Relaxed point defects in Sr2CdP2 (Cmc21)

Each is one defect in a periodic cell, named by the atoms that it adds and removes. Nearby atoms may have rearranged, and its site needn't be the most stable one. Unless it was free, the lattice is the bulk crystal's, which may come from another functional.

Cd in place of one P atom (Cd11P19Sr20, charge -2, atomic moments summing to 0.3 μB), relaxed in r2SCAN+rVV10:
50
Lattice="-2.1648 -8.2477 -7.4792 2.1648 -8.2477 7.4792 -8.6593 0 7.4792" pbc="T T T"
Sr -2.155 -8.736 -3.694
Cd -4.275 -6.512 -2.563
P -4.345 -9.329 -1.527
Cd -2.157 -5.125 -1.517
Sr -2.169 -11.602 -1.264
Sr -0.013 -15.873 0.02
Sr -2.157 -7.747 -0.023
Sr -6.445 -7.599 -0.027
Cd -4.347 -9.879 1.129
Cd 0.016 -9.899 1.111
Cd -2.172 -1.643 1.134
Cd -8.616 -9.777 1.2
P -6.488 -11.162 1.849
P -2.159 -11.164 1.764
P -4.364 -2.858 1.927
P 0.057 -2.825 1.928
P -2.185 -15.498 2.164
P -4.317 -7.29 2.225
P 0.01 -7.302 2.225
P -8.616 -7.228 2.172
Sr -2.144 -4.936 2.356
Sr -4.309 -13.159 2.556
Sr -6.497 -4.907 2.613
Sr 0 -13.151 2.672
Sr -2.14 -8.94 3.744
Sr -6.5 -8.839 3.754
Sr -4.291 -0.545 3.765
Cd -6.549 -14.925 4.886
Cd -4.271 -6.67 4.87
Cd -0.01 -6.707 4.896
Cd -8.687 -6.53 4.948
P -8.698 -13.636 5.544
P -4.438 -13.626 5.514
P -2.139 -5.37 5.496
P -6.392 -5.39 5.57
P -8.625 -9.341 5.946
P 0.008 -9.294 5.961
P -4.344 -9.249 5.97
P -6.462 -1.001 5.955
Sr -6.539 -11.627 6.284
Sr -4.286 -3.358 6.271
Sr -2.375 -11.563 6.425
Sr -8.468 -3.277 6.427
Sr -6.527 -7.634 7.467
Sr -2.158 -7.63 7.453
Cd -4.348 -9.797 8.691
P -6.479 -11.167 9.28
P -4.35 -7.236 9.684
Sr -6.504 -4.91 10.04
Sr -6.518 -8.916 11.234

One interstitial Cd atom (Cd21P40Sr40, charge +2), relaxed in r2SCAN+rVV10:
101
Lattice="0 0 -14.9583 10.8242 8.2477 -7.4792 10.8242 -8.2477 -7.4792" pbc="T T T"
P 19.45 1.048 -27.697
Sr 17.314 -0.636 -26.211
Cd 15.161 1.569 -24.975
Cd 19.466 1.569 -24.975
P 17.313 2.843 -24.14
P 15.124 -1.071 -24.007
P 19.502 -1.071 -24.006
Sr 12.985 -3.385 -23.652
Sr 15.148 4.928 -23.566
Sr 17.314 0.335 -22.512
Sr 12.983 0.574 -22.45
Cd 15.105 -1.662 -21.314
Cd 10.823 -1.596 -21.276
P 17.315 -2.906 -20.68
P 8.65 -2.905 -20.6
P 12.956 -2.928 -20.624
P 10.823 5.38 -20.635
Sr 17.316 3.023 -20.51
P 15.13 0.922 -20.293
P 19.499 0.923 -20.292
P 10.817 0.986 -20.244
Sr 15.141 -4.867 -19.876
Sr 8.662 3.349 -19.941
Sr 12.963 3.33 -19.931
Sr 10.796 -4.898 -19.838
Sr 17.315 -0.66 -18.735
Sr 8.654 -0.618 -18.699
Sr 12.974 -0.639 -18.708
Sr 10.802 7.636 -18.708
Cd 15.14 1.606 -17.677
Cd 19.487 1.608 -17.679
Cd 6.489 1.577 -17.59
Cd 10.813 1.567 -17.586
Cd 12.931 -6.616 -17.525
P 17.313 3.019 -17.168
P 8.655 2.871 -16.95
P 4.323 2.87 -16.949
P 12.973 2.856 -16.94
P 10.789 -5.341 -16.826
P 6.489 -1.013 -16.476
P 15.171 -0.956 -16.501
P 19.456 -0.957 -16.502
P 2.175 -1.022 -16.448
P 10.804 -1.021 -16.449
Sr 6.489 4.837 -16.201
Sr 10.818 4.864 -16.173
Sr 8.655 -3.318 -16.09
Sr 12.983 -3.336 -16.14
Sr 15.008 4.849 -16.074
Sr 10.821 -7.672 -14.97
Sr 12.999 0.629 -14.972
Sr 4.31 0.67 -14.982
Sr 8.67 0.671 -14.983
Sr 17.314 0.763 -15.027
Cd 2.166 -1.551 -13.763
Cd 10.812 -1.553 -13.763
Cd 6.49 -1.471 -13.829
Cd 15.175 -1.548 -13.831
Cd 19.453 -1.548 -13.832
Cd 8.701 6.586 -13.833
P 12.983 -2.868 -13.157
P 17.315 -2.893 -13.165
P 10.849 5.32 -13.144
P 4.432 -2.885 -12.976
P 8.55 -2.886 -12.981
P 2.13 1.046 -12.755
P 10.849 1.044 -12.754
P 6.491 1.062 -12.772
P 15.179 1.048 -12.739
Sr 10.842 -4.916 -12.452
Sr 15.144 -4.897 -12.461
Sr 13.007 3.348 -12.357
Sr 8.664 3.379 -12.396
Sr 13.002 -0.611 -11.231
Sr 4.235 -0.453 -11.216
Sr 8.743 -0.458 -11.217
Sr 10.83 7.61 -11.227
Cd 6.48 -2.908 -10.986
Cd 6.49 1.644 -10.122
Cd 10.872 1.629 -10.045
P 10.829 -5.391 -9.46
P 4.32 2.87 -9.394
P 8.659 2.87 -9.392
P 13.014 2.906 -9.345
P 6.488 -1.073 -9.101
P 2.153 -1.017 -9.005
P 10.825 -1.018 -9.006
Sr 6.489 4.921 -8.677
Sr 10.821 4.911 -8.661
Sr 8.79 -3.398 -8.599
Sr 10.804 -7.618 -7.494
Sr 4.314 0.581 -7.488
Sr 8.664 0.579 -7.489
Cd 2.157 -1.594 -6.317
Cd 6.488 -1.647 -6.31
P 4.328 -2.905 -5.639
P 2.164 0.987 -5.285
P 6.49 0.971 -5.324
Sr 6.49 -4.874 -4.746
Sr 4.325 -0.617 -3.74
Cd 2.165 1.569 -2.628

One Cd vacancy (Cd19P40Sr40, charge -2), relaxed in r2SCAN+rVV10:
99
Lattice="0 0 -14.9583 10.8242 8.2477 -7.4792 10.8242 -8.2477 -7.4792" pbc="T T T"
P 19.473 1.036 -27.677
Sr 17.31 -0.6 -26.144
Cd 19.474 1.612 -25.006
Cd 15.117 1.547 -24.929
P 17.298 2.875 -24.296
P 15.158 -1.034 -23.921
P 19.488 -0.992 -23.925
Sr 15.133 4.881 -23.595
Sr 12.949 -3.333 -23.506
Sr 10.826 -7.635 -22.389
Sr 17.303 0.596 -22.394
Sr 12.813 0.378 -22.331
Cd 15.177 -1.626 -21.216
Cd 19.505 -1.576 -21.245
P 8.585 -2.893 -20.563
P 13.067 -2.892 -20.561
P 17.375 -2.883 -20.561
P 10.827 5.424 -20.585
P 15.147 1.016 -20.207
P 19.494 1.031 -20.195
P 10.825 1.193 -20.129
Sr 10.826 -4.731 -19.893
Sr 8.677 3.363 -19.881
Sr 12.975 3.361 -19.882
Sr 15.189 -4.878 -19.822
Sr 8.745 -0.612 -18.743
Sr 12.907 -0.608 -18.744
Sr 17.313 -0.592 -18.667
Sr 10.826 7.687 -18.668
Cd 6.519 1.596 -17.55
Cd 15.133 1.597 -17.549
Cd 19.48 1.603 -17.516
Cd 10.825 1.675 -17.539
P 10.825 -5.341 -16.878
P 4.331 2.901 -16.866
P 17.321 2.901 -16.865
P 8.644 2.938 -16.831
P 13.006 2.938 -16.832
P 2.171 -1.006 -16.452
P 6.498 -0.994 -16.473
P 10.827 -0.979 -16.469
P 15.152 -0.993 -16.473
P 19.48 -1.006 -16.451
Sr 8.648 -3.325 -16.187
Sr 13.002 -3.325 -16.188
Sr 6.485 4.899 -16.087
Sr 10.825 4.914 -16.091
Sr 15.165 4.898 -16.088
Sr 8.662 0.636 -14.957
Sr 12.99 0.638 -14.955
Sr 10.826 -7.601 -14.937
Sr 4.345 0.637 -14.932
Sr 17.307 0.636 -14.932
Cd 2.176 -1.555 -13.769
Cd 6.5 -1.572 -13.807
Cd 10.826 -1.576 -13.817
Cd 15.152 -1.572 -13.807
Cd 19.476 -1.554 -13.768
P 8.66 -2.897 -13.179
P 12.993 -2.897 -13.179
P 4.338 -2.867 -13.117
P 17.315 -2.867 -13.118
P 10.827 5.367 -13.076
P 10.825 1.039 -12.769
P 2.18 1.036 -12.719
P 6.511 1.014 -12.707
P 15.143 1.013 -12.706
Sr 6.493 -4.886 -12.389
Sr 15.161 -4.887 -12.39
Sr 10.827 -4.852 -12.348
Sr 8.679 3.339 -12.319
Sr 12.974 3.337 -12.318
Sr 8.662 -0.653 -11.218
Sr 12.991 -0.652 -11.219
Sr 4.343 -0.599 -11.187
Sr 10.826 7.655 -11.172
Cd 6.533 1.548 -9.973
Cd 10.826 1.506 -10.047
Cd 2.177 1.612 -10.047
P 10.826 -5.371 -9.354
P 8.684 2.821 -9.286
P 12.967 2.82 -9.284
P 4.352 2.875 -9.337
P 10.826 -1.06 -9.163
P 2.163 -0.992 -8.967
P 6.491 -1.034 -8.964
Sr 8.703 -3.331 -8.55
Sr 6.519 4.882 -8.638
Sr 10.825 4.862 -8.611
Sr 8.837 0.379 -7.376
Sr 4.349 0.596 -7.435
Cd 2.147 -1.576 -6.286
Cd 6.475 -1.627 -6.259
P 4.278 -2.884 -5.603
P 2.159 1.03 -5.237
P 6.508 1.016 -5.25
Sr 6.463 -4.878 -4.864
Sr 4.34 -0.592 -3.711
Cd 2.172 1.602 -2.558

One Sr vacancy (Cd20P40Sr39, charge -2), relaxed in r2SCAN+rVV10:
99
Lattice="0 0 -14.9583 10.8242 8.2477 -7.4792 10.8242 -8.2477 -7.4792" pbc="T T T"
P 19.389 0.999 -27.668
Sr 17.324 -0.637 -26.172
Cd 19.46 1.604 -25.059
Cd 15.159 1.595 -25.003
P 17.31 2.91 -24.321
P 15.154 -0.998 -23.94
P 19.488 -0.993 -23.934
Sr 12.999 -3.341 -23.622
Sr 15.141 4.92 -23.607
Sr 12.984 0.611 -22.414
Sr 17.333 0.622 -22.416
Cd 10.821 -1.604 -21.261
Cd 15.151 -1.582 -21.259
Cd 19.508 -1.537 -21.249
P 8.658 -2.894 -20.612
P 12.986 -2.893 -20.61
P 17.325 -2.86 -20.584
P 10.822 5.359 -20.564
Sr 10.821 -5.182 -20.404
P 10.822 1.02 -20.206
P 15.146 1.031 -20.206
P 19.497 1.044 -20.175
Sr 15.149 -4.898 -19.863
Sr 8.65 3.403 -19.872
Sr 12.993 3.404 -19.873
Sr 8.661 -0.612 -18.689
Sr 12.981 -0.611 -18.688
Sr 17.338 -0.568 -18.666
Sr 10.821 7.712 -18.743
Cd 6.496 1.595 -17.517
Cd 10.82 1.608 -17.537
Cd 15.146 1.596 -17.517
Cd 19.567 1.535 -17.302
P 10.821 -5.347 -17.048
P 8.66 2.906 -16.858
P 12.981 2.906 -16.859
P 4.326 2.878 -16.836
P 17.318 2.877 -16.837
P 19.431 -1.066 -16.514
P 6.524 -1.006 -16.47
P 10.821 -0.99 -16.458
P 15.118 -1.004 -16.47
Sr 8.691 -3.371 -16.149
Sr 12.951 -3.37 -16.149
Sr 6.499 4.903 -16.101
Sr 10.821 4.947 -16.137
Sr 15.144 4.904 -16.104
Sr 10.822 -7.541 -14.968
Sr 4.331 0.58 -14.93
Sr 8.659 0.623 -14.939
Sr 12.984 0.624 -14.939
Sr 17.312 0.58 -14.928
Cd 2.006 -1.426 -13.89
Cd 19.636 -1.427 -13.889
Cd 6.497 -1.602 -13.793
Cd 10.822 -1.581 -13.786
Cd 15.147 -1.601 -13.793
P 4.305 -2.854 -13.153
P 17.339 -2.855 -13.154
P 8.672 -2.887 -13.116
P 12.972 -2.887 -13.117
P 10.823 5.375 -13.1
P 2.254 1 -12.712
P 6.513 1.021 -12.723
P 10.823 1.032 -12.726
P 15.13 1.021 -12.722
Sr 6.498 -4.879 -12.358
Sr 15.146 -4.878 -12.358
Sr 8.659 3.382 -12.366
Sr 12.986 3.383 -12.363
Sr 10.822 -4.894 -12.232
Sr 4.319 -0.636 -11.213
Sr 8.659 -0.593 -11.205
Sr 12.984 -0.595 -11.203
Sr 10.822 7.661 -11.134
Cd 2.182 1.607 -10.104
Cd 6.482 1.596 -10.047
Cd 10.821 1.602 -10.04
P 4.331 2.911 -9.365
P 8.657 2.89 -9.367
P 12.984 2.89 -9.366
P 10.821 -5.321 -9.222
P 2.154 -0.992 -8.976
P 6.488 -0.997 -8.983
P 10.82 -0.996 -8.989
Sr 8.643 -3.34 -8.663
Sr 6.502 4.921 -8.651
Sr 10.82 4.947 -8.617
Sr 4.31 0.623 -7.459
Sr 8.659 0.613 -7.455
Cd 6.493 -1.583 -6.304
Cd 2.137 -1.538 -6.292
P 4.32 -2.861 -5.629
P 2.149 1.044 -5.216
P 6.497 1.03 -5.247
Sr 6.494 -4.899 -4.903
Sr 4.306 -0.57 -3.708
Cd 2.077 1.536 -2.346
P 2.212 -1.067 -1.557
